Relaxed structures: Fm-3m Pt(111) on P-421c Pd4Se(110)

12 cells of Pt(111) on 2 of Pd4Se(110), with [10-1] along [001]; the film is strained by +2.8% and +2.0% in the plane and −2.9% along its normal. The learned potential PET-MAD placed the film on the substrate, for up to three pairs of terminations. DFT then relaxed up to 6 Å on each side of the interface, with the rest of the substrate held and the rest of the film rigid, and the same atoms of each slab alone.

The interface (Pd64Pt72Se16), relaxed in r2SCAN+rVV10:
152
Lattice="5.6772 0 0 0 14.8635 0 0 0 40.32" pbc="T T F"
Pd 2.008 1.435 7.045
Pd 4.843 2.279 7.044
Pd 2.008 8.867 7.045
Pd 4.843 9.711 7.044
Se 2.865 3.752 7.179
Se 0.03 7.4 7.172
Se 2.865 11.184 7.179
Se 0.03 14.832 7.172
Pd 4.786 5.223 7.838
Pd 1.951 5.933 7.839
Pd 4.786 12.655 7.838
Pd 1.951 13.364 7.839
Pd 3.823 0.418 8.814
Pd 0.981 3.301 8.812
Pd 3.823 7.85 8.814
Pd 0.981 10.733 8.812
Pd 0.903 0.475 9.511
Pd 3.744 3.244 9.511
Pd 0.903 7.907 9.511
Pd 3.744 10.675 9.511
Pd 1.975 5.209 10.547
Pd 4.813 5.937 10.549
Pd 1.975 12.641 10.547
Pd 4.813 13.369 10.549
Se 2.826 0.016 11.015
Se 5.668 3.7 11.015
Se 2.826 7.448 11.015
Se 5.668 11.131 11.015
Pd 4.795 1.47 11.524
Pd 1.958 2.245 11.527
Pd 4.795 8.902 11.524
Pd 1.958 9.677 11.527
Pd 3.719 4.236 12.491
Pd 0.88 6.912 12.491
Pd 3.719 11.668 12.491
Pd 0.88 14.343 12.491
Pd 0.88 4.236 13.259
Pd 3.719 6.912 13.259
Pd 0.88 11.668 13.259
Pd 3.719 14.343 13.259
Pd 1.958 1.474 14.213
Pd 4.797 2.242 14.213
Pd 1.958 8.905 14.213
Pd 4.797 9.674 14.213
Se 0 0 14.733
Se 2.839 3.716 14.733
Se 0 7.432 14.733
Se 2.839 11.148 14.733
Pd 4.797 5.19 15.253
Pd 1.958 5.958 15.253
Pd 4.797 12.621 15.253
Pd 1.958 13.39 15.253
Pd 3.68 0.544 16.078
Pd 0.838 3.181 16.101
Pd 3.621 8.04 16.184
Pd 0.791 10.53 16.2
Pd 0.6 0.551 17.198
Pd 3.38 10.653 17.209
Pd 3.362 3.145 17.292
Pd 0.472 7.934 17.257
Pd 1.359 5.261 17.828
Pd 4.258 5.718 17.815
Pd 1.57 12.847 17.828
Pd 4.307 13.365 17.823
Se 2.785 0.642 18.26
Se 5.582 3.003 18.277
Se 2.633 7.526 18.292
Se 5.502 11.164 18.284
Pd 5.5 9.306 19.888
Pd 2.661 9.368 19.902
Pd 1.27 1.853 19.968
Pd 4.073 1.866 19.984
Pd 2.691 4.361 20.046
Pd 5.485 4.502 20.097
Pd 1.17 6.872 20.1
Pd 4.005 11.763 20.113
Pd 5.517 14.262 20.094
Pd 4.074 6.917 20.184
Pd 1.208 11.732 20.224
Pd 2.633 14.135 20.163
Pt 2.651 1.067 22.274
Pt 5.487 1.073 22.272
Pt 1.23 3.52 22.253
Pt 4.064 3.525 22.265
Pt 2.619 5.988 22.304
Pt 5.475 6.012 22.322
Pt 1.212 8.499 22.263
Pt 4.066 8.512 22.299
Pt 2.651 10.901 22.309
Pt 5.463 10.92 22.347
Pt 4.087 13.414 22.331
Pt 1.223 13.431 22.353
Pt 1.218 0.234 24.505
Pt 4.062 0.228 24.503
Pt 2.641 2.7 24.485
Pt 5.478 2.71 24.48
Pt 1.218 5.164 24.511
Pt 4.049 5.173 24.515
Pt 2.635 7.642 24.5
Pt 5.481 7.657 24.521
Pt 1.226 10.11 24.518
Pt 4.06 10.116 24.533
Pt 2.648 12.598 24.518
Pt 5.482 12.602 24.542
Pt 1.218 1.863 26.688
Pt 4.06 1.865 26.689
Pt 2.636 4.324 26.703
Pt 5.476 4.331 26.693
Pt 1.221 6.808 26.701
Pt 4.057 6.811 26.702
Pt 2.638 9.281 26.701
Pt 5.48 9.294 26.715
Pt 1.225 11.765 26.702
Pt 4.054 11.769 26.706
Pt 2.638 14.251 26.698
Pt 5.477 14.255 26.706
Pt 2.639 1.023 28.876
Pt 5.477 1.023 28.876
Pt 1.219 3.5 28.876
Pt 4.058 3.5 28.876
Pt 2.639 5.977 28.876
Pt 5.477 5.977 28.876
Pt 1.219 8.454 28.876
Pt 4.058 8.454 28.876
Pt 2.639 10.932 28.876
Pt 5.477 10.932 28.876
Pt 1.219 13.409 28.876
Pt 4.058 13.409 28.876
Pt 1.221 0.195 31.058
Pt 4.059 0.195 31.058
Pt 2.64 2.672 31.058
Pt 5.479 2.672 31.058
Pt 1.221 5.149 31.058
Pt 4.059 5.149 31.058
Pt 2.64 7.627 31.058
Pt 5.479 7.627 31.058
Pt 1.221 10.104 31.058
Pt 4.059 10.104 31.058
Pt 2.64 12.581 31.058
Pt 5.479 12.581 31.058
Pt 1.223 1.846 33.277
Pt 4.062 1.846 33.277
Pt 2.642 4.324 33.277
Pt 5.481 4.324 33.277
Pt 1.223 6.801 33.277
Pt 4.062 6.801 33.277
Pt 2.642 9.278 33.277
Pt 5.481 9.278 33.277
Pt 1.223 11.755 33.277
Pt 4.062 11.755 33.277
Pt 2.642 14.233 33.277
Pt 5.481 14.233 33.277

The strained slab of Fm-3m Pt(111) alone (Pt72), relaxed in r2SCAN+rVV10:
72
Lattice="5.6772 0 0 0 14.8635 0 0 0 24" pbc="T T F"
Pt 2.633 1.074 6.527
Pt 5.471 1.073 6.527
Pt 1.213 3.549 6.527
Pt 4.051 3.551 6.527
Pt 2.633 6.027 6.526
Pt 5.471 6.026 6.527
Pt 1.214 8.502 6.527
Pt 4.053 8.504 6.527
Pt 2.634 10.982 6.527
Pt 5.473 10.981 6.527
Pt 1.215 13.458 6.527
Pt 4.053 13.46 6.527
Pt 1.212 10.144 8.75
Pt 5.469 12.622 8.75
Pt 1.21 0.236 8.75
Pt 4.049 0.236 8.75
Pt 2.629 2.713 8.751
Pt 5.468 2.714 8.75
Pt 1.211 5.19 8.75
Pt 4.049 5.191 8.751
Pt 2.631 7.667 8.751
Pt 5.469 7.668 8.75
Pt 4.05 10.145 8.75
Pt 2.63 12.622 8.75
Pt 1.208 1.867 10.922
Pt 4.047 1.867 10.922
Pt 2.628 4.344 10.922
Pt 5.467 4.344 10.922
Pt 1.209 6.822 10.923
Pt 4.048 6.822 10.923
Pt 2.628 9.299 10.922
Pt 5.467 9.299 10.922
Pt 1.209 11.776 10.922
Pt 4.048 11.776 10.922
Pt 2.628 14.253 10.922
Pt 5.466 14.253 10.922
Pt 2.628 1.034 13.092
Pt 5.466 1.034 13.092
Pt 1.208 3.511 13.092
Pt 4.047 3.511 13.092
Pt 2.628 5.988 13.092
Pt 5.466 5.988 13.092
Pt 1.208 8.465 13.092
Pt 4.047 8.465 13.092
Pt 2.628 10.942 13.092
Pt 5.466 10.942 13.092
Pt 1.208 13.42 13.092
Pt 4.047 13.42 13.092
Pt 1.21 0.205 15.273
Pt 4.048 0.205 15.273
Pt 2.629 2.683 15.273
Pt 5.467 2.683 15.273
Pt 1.21 5.16 15.273
Pt 4.048 5.16 15.273
Pt 2.629 7.637 15.273
Pt 5.467 7.637 15.273
Pt 1.21 10.114 15.273
Pt 4.048 10.114 15.273
Pt 2.629 12.592 15.273
Pt 5.467 12.592 15.273
Pt 1.212 1.857 17.493
Pt 4.051 1.857 17.493
Pt 2.631 4.334 17.493
Pt 5.47 4.334 17.493
Pt 1.212 6.812 17.493
Pt 4.051 6.812 17.493
Pt 2.631 9.289 17.493
Pt 5.47 9.289 17.493
Pt 1.212 11.766 17.493
Pt 4.051 11.766 17.493
Pt 2.631 14.243 17.493
Pt 5.47 14.243 17.493

The interface (Pd64Pt72Se16), relaxed in r2SCAN+rVV10:
152
Lattice="5.6772 0 0 0 14.8635 0 0 0 40.32" pbc="T T F"
Pd 1.356 0.383 6.95
Pd 1.356 7.814 6.95
Pd 4.197 3.342 6.951
Pd 4.197 10.774 6.951
Se 3.842 0.204 7.454
Se 1.004 3.515 7.46
Se 3.842 7.636 7.454
Se 1.004 10.947 7.46
Pd 2.533 5.466 7.68
Pd 5.37 5.689 7.685
Pd 2.533 12.898 7.68
Pd 5.37 13.121 7.685
Pd 5.481 1.711 8.726
Pd 2.644 2.008 8.727
Pd 5.481 9.143 8.726
Pd 2.644 9.44 8.727
Pd 3.991 4.268 9.61
Pd 1.156 6.882 9.61
Pd 3.991 11.7 9.61
Pd 1.156 14.314 9.61
Pd 1.04 4.081 9.988
Pd 3.883 7.066 9.99
Pd 1.04 11.513 9.988
Pd 3.883 14.498 9.99
Pd 1.961 1.468 11.27
Pd 4.8 2.248 11.269
Pd 1.961 8.9 11.27
Pd 4.8 9.68 11.269
Se 0 0 11.679
Se 2.839 3.716 11.679
Se 0 7.432 11.679
Se 2.839 11.148 11.679
Pd 4.797 5.19 12.2
Pd 1.958 5.958 12.2
Pd 4.797 12.621 12.2
Pd 1.958 13.39 12.2
Pd 3.719 0.52 13.153
Pd 0.88 3.196 13.153
Pd 3.719 7.952 13.153
Pd 0.88 10.628 13.153
Pd 0.88 0.52 13.921
Pd 3.719 3.196 13.921
Pd 0.88 7.952 13.921
Pd 3.719 10.628 13.921
Pd 1.958 5.19 14.875
Pd 4.797 5.958 14.875
Pd 1.958 12.621 14.875
Pd 4.797 13.39 14.875
Se 0.009 3.719 15.396
Se 2.833 7.419 15.397
Se 5.671 11.164 15.406
Se 2.845 14.855 15.401
Pd 4.779 8.877 15.831
Pd 1.941 9.704 15.845
Pd 4.78 1.457 15.901
Pd 1.94 2.25 15.901
Pd 3.714 4.212 16.848
Pd 0.855 6.897 16.835
Pd 3.692 11.688 16.851
Pd 0.875 14.355 16.859
Pd 0.869 4.287 17.685
Pd 3.736 6.833 17.668
Pd 0.9 11.737 17.688
Pd 3.706 14.291 17.701
Pd 1.999 8.861 18.394
Pd 4.83 9.706 18.373
Pd 1.922 1.493 18.533
Pd 4.762 2.206 18.535
Se 2.912 3.778 19.084
Se 0.062 7.456 19.066
Se 2.897 11.109 19.088
Se 0.07 14.789 19.1
Pd 4.658 5.348 19.896
Pd 1.828 13.21 19.942
Pd 1.867 6.051 19.956
Pd 4.714 12.539 19.974
Pd 3.649 0.41 20.316
Pd 0.831 3.312 20.286
Pd 3.776 8.187 20.331
Pd 0.883 10.358 20.345
Pt 4.918 4.268 22.349
Pt 0.638 6.808 22.316
Pt 2.222 9.223 22.328
Pt 5.032 9.377 22.348
Pt 3.478 11.797 22.312
Pt 0.615 1.845 22.415
Pt 3.458 1.946 22.404
Pt 2.043 4.349 22.4
Pt 3.488 6.646 22.384
Pt 0.679 11.963 22.356
Pt 4.913 14.284 22.405
Pt 2.068 14.373 22.355
Pt 3.559 8.466 24.54
Pt 2.092 10.939 24.522
Pt 2.062 1.044 24.631
Pt 4.889 1.04 24.625
Pt 0.646 3.53 24.636
Pt 3.489 3.537 24.608
Pt 2.087 6.011 24.611
Pt 4.946 6.002 24.593
Pt 0.706 8.474 24.56
Pt 4.94 10.973 24.552
Pt 3.474 13.413 24.596
Pt 0.655 13.45 24.59
Pt 3.503 10.116 26.75
Pt 0.648 0.193 26.789
Pt 3.487 0.189 26.789
Pt 2.08 2.69 26.794
Pt 4.911 2.688 26.784
Pt 0.67 5.185 26.79
Pt 3.512 5.178 26.781
Pt 2.097 7.66 26.771
Pt 4.928 7.661 26.769
Pt 0.67 10.12 26.751
Pt 2.067 12.571 26.768
Pt 4.91 12.575 26.775
Pt 0.66 1.854 28.952
Pt 3.499 1.854 28.952
Pt 2.079 4.331 28.952
Pt 4.918 4.331 28.952
Pt 0.66 6.808 28.952
Pt 3.499 6.808 28.952
Pt 2.079 9.285 28.952
Pt 4.918 9.285 28.952
Pt 0.66 11.763 28.952
Pt 3.499 11.763 28.952
Pt 2.079 14.24 28.952
Pt 4.918 14.24 28.952
Pt 2.08 1.026 31.133
Pt 4.919 1.026 31.133
Pt 0.661 3.503 31.133
Pt 3.5 3.503 31.133
Pt 2.08 5.98 31.133
Pt 4.919 5.98 31.133
Pt 0.661 8.457 31.133
Pt 3.5 8.457 31.133
Pt 2.08 10.935 31.133
Pt 4.919 10.935 31.133
Pt 0.661 13.412 31.133
Pt 3.5 13.412 31.133
Pt 0.663 0.2 33.353
Pt 3.502 0.2 33.353
Pt 2.083 2.677 33.353
Pt 4.921 2.677 33.353
Pt 0.663 5.154 33.353
Pt 3.502 5.154 33.353
Pt 2.083 7.632 33.353
Pt 4.921 7.632 33.353
Pt 0.663 10.109 33.353
Pt 3.502 10.109 33.353
Pt 2.083 12.586 33.353
Pt 4.921 12.586 33.353

The interface (Pd64Pt72Se16), relaxed in r2SCAN+rVV10:
152
Lattice="5.6772 0 0 0 14.8635 0 0 0 40.32" pbc="T T F"
Pd 3.977 0.846 6.87
Pd 1.161 2.871 6.872
Pd 3.977 8.278 6.87
Pd 1.161 10.303 6.872
Pd 0.905 0.323 7.519
Pd 3.757 3.401 7.514
Pd 0.905 7.755 7.519
Pd 3.757 10.833 7.514
Pd 1.933 5.196 8.388
Pd 4.769 5.951 8.389
Pd 1.933 12.628 8.388
Pd 4.769 13.383 8.389
Se 2.885 0 8.824
Se 0.054 3.716 8.823
Se 2.885 7.431 8.824
Se 0.054 11.148 8.823
Pd 4.878 1.501 9.46
Pd 2.044 2.22 9.463
Pd 4.878 8.933 9.46
Pd 2.044 9.652 9.463
Pd 3.761 4.25 10.401
Pd 0.921 6.901 10.4
Pd 3.761 11.682 10.401
Pd 0.921 14.333 10.4
Pd 0.891 4.204 11.12
Pd 3.732 6.946 11.119
Pd 0.891 11.636 11.12
Pd 3.732 14.378 11.119
Pd 1.958 1.474 12.091
Pd 4.797 2.242 12.091
Pd 1.958 8.905 12.091
Pd 4.797 9.674 12.091
Se 0 0 12.611
Se 2.839 3.716 12.611
Se 0 7.432 12.611
Se 2.839 11.148 12.611
Pd 4.797 5.19 13.132
Pd 1.958 5.958 13.132
Pd 4.797 12.621 13.132
Pd 1.958 13.39 13.132
Pd 3.719 0.52 14.085
Pd 0.88 3.196 14.085
Pd 3.719 7.952 14.085
Pd 0.88 10.628 14.085
Pd 0.88 0.52 14.853
Pd 3.719 3.196 14.853
Pd 0.88 7.952 14.853
Pd 3.719 10.628 14.853
Pd 1.935 5.191 15.801
Pd 4.785 5.954 15.813
Pd 2.016 12.629 15.781
Pd 4.861 13.375 15.785
Se 2.879 0.011 16.298
Se 5.652 3.708 16.285
Se 2.809 7.414 16.305
Se 0.053 11.114 16.299
Pd 4.811 1.507 16.882
Pd 1.94 2.187 16.922
Pd 4.783 8.92 16.886
Pd 1.968 9.601 16.917
Pd 3.808 11.605 17.74
Pd 3.653 4.175 17.783
Pd 0.814 6.964 17.836
Pd 0.96 14.378 17.77
Pd 1.087 11.695 18.45
Pd 0.803 4.236 18.491
Pd 3.643 6.891 18.526
Pd 3.885 14.294 18.454
Pd 4.737 2.211 19.62
Pd 4.916 9.747 19.618
Pd 2.04 1.328 19.712
Pd 1.933 8.862 19.697
Se 0.007 0.003 20.035
Se 2.875 11.071 20.013
Se 2.558 3.649 20.05
Se 5.37 7.439 20.148
Pd 4.567 5 20.322
Pd 5.032 12.462 20.282
Pd 2.204 13.467 20.34
Pd 1.702 6.04 20.375
Pt 1.598 2.955 22.294
Pt 4.257 7.899 22.347
Pt 2.628 10.416 22.349
Pt 5.461 10.375 22.329
Pt 5.616 0.398 22.415
Pt 2.784 0.489 22.363
Pt 4.448 2.91 22.351
Pt 1.423 7.907 22.389
Pt 0.203 5.317 22.584
Pt 3.053 5.439 22.583
Pt 1.11 12.758 22.579
Pt 3.947 12.879 22.6
Pt 0.12 2.086 24.585
Pt 2.936 2.093 24.615
Pt 1.246 9.523 24.598
Pt 4.084 9.516 24.609
Pt 1.537 4.525 24.716
Pt 4.362 4.526 24.705
Pt 2.785 7.092 24.666
Pt 5.627 7.061 24.67
Pt 2.64 11.964 24.735
Pt 5.463 11.954 24.712
Pt 1.393 14.481 24.683
Pt 4.213 14.524 24.702
Pt 1.429 1.252 26.838
Pt 2.725 8.679 26.842
Pt 5.565 8.671 26.849
Pt 4.274 1.257 26.854
Pt 0.015 3.696 26.869
Pt 2.855 3.702 26.87
Pt 1.36 6.191 26.86
Pt 4.196 6.192 26.857
Pt 1.297 11.118 26.868
Pt 4.142 11.122 26.877
Pt 2.792 13.624 26.877
Pt 5.632 13.619 26.866
Pt 2.784 0.39 29.039
Pt 5.622 0.39 29.039
Pt 1.365 2.868 29.039
Pt 4.203 2.868 29.039
Pt 2.784 5.345 29.039
Pt 5.622 5.345 29.039
Pt 1.365 7.822 29.039
Pt 4.203 7.822 29.039
Pt 2.784 10.299 29.039
Pt 5.622 10.299 29.039
Pt 1.365 12.777 29.039
Pt 4.203 12.777 29.039
Pt 2.785 2.04 31.221
Pt 5.624 2.04 31.221
Pt 1.366 4.517 31.221
Pt 4.204 4.517 31.221
Pt 2.785 6.994 31.221
Pt 5.624 6.994 31.221
Pt 1.366 9.471 31.221
Pt 4.204 9.471 31.221
Pt 2.785 11.948 31.221
Pt 5.624 11.948 31.221
Pt 1.366 14.426 31.221
Pt 4.204 14.426 31.221
Pt 1.368 1.214 33.44
Pt 4.207 1.214 33.44
Pt 2.787 3.691 33.44
Pt 5.626 3.691 33.44
Pt 1.368 6.168 33.44
Pt 4.207 6.168 33.44
Pt 2.787 8.646 33.44
Pt 5.626 8.646 33.44
Pt 1.368 11.123 33.44
Pt 4.207 11.123 33.44
Pt 2.787 13.6 33.44
Pt 5.626 13.6 33.44
